Relaxed crystal structures

YTaO4 (C2/c), relaxed in HSE06:
{"group": "I2/a", "cell": {"a": 5.326, "b": 10.958, "c": 5.049, "beta": 95.7}, "sites": [["Y", "4e", 0.25, 0.1178, 0], ["Ta", "4e", 0.25, 0.6495, 0], ["O", "8f", 0.9067, 0.4589, 0.2467], ["O", "8f", 0.0085, 0.7186, 0.222]]}

YAc2AlO6 (R-3), relaxed in HSE06:
{"group": "R-3", "cell": {"a": 5.807, "c": 13.874}, "sites": [["Ac", "6c", 0, 0, 0.2459], ["Al", "3a", 0, 0, 0], ["Y", "3b", 0, 0, 0.5], ["O", "18f", 0.086, 0.3059, 0.0799]]}

Y2Hf2O7 (Cmmm), relaxed in HSE06:
{"group": "Cmmm", "cell": {"a": 7.037, "b": 7.56, "c": 5.274}, "sites": [["Y", "4g", 0.2362, 0, 0], ["Hf", "4j", 0, 0.2281, 0.5], ["O", "2c", 0.5, 0, 0.5], ["O", "4k", 0, 0, 0.2616], ["O", "8m", 0.25, 0.25, 0.2533]]}

YThTaO6 (P1), relaxed in HSE06:
{"group": "P1", "cell": {"a": 3.876, "b": 6.437, "c": 5.341, "alpha": 64.23, "beta": 86.25, "gamma": 70.8}, "sites": [["Ta", "1a", 0, 0, 0], ["Th", "1a", 0.2475, 0.3419, 0.3248], ["Y", "1a", 0.5832, 0.6723, 0.6549], ["O", "1a", 0.4398, 0.0049, 0.1658], ["O", "1a", 0.3509, 0.0004, 0.7205], ["O", "1a", 0.785, 0.3075, 0.0914], ["O", "1a", 0.7383, 0.3091, 0.6236], ["O", "1a", 0.0841, 0.71, 0.3991], ["O", "1a", 0.0314, 0.7072, 0.9287]]}

YAc2GaO6 (R-3), relaxed in HSE06:
{"group": "R-3", "cell": {"a": 5.887, "c": 13.99}, "sites": [["Ac", "6c", 0, 0, 0.2442], ["Ga", "3a", 0, 0, 0], ["Y", "3b", 0, 0, 0.5], ["O", "18f", 0.0788, 0.3105, 0.0819]]}
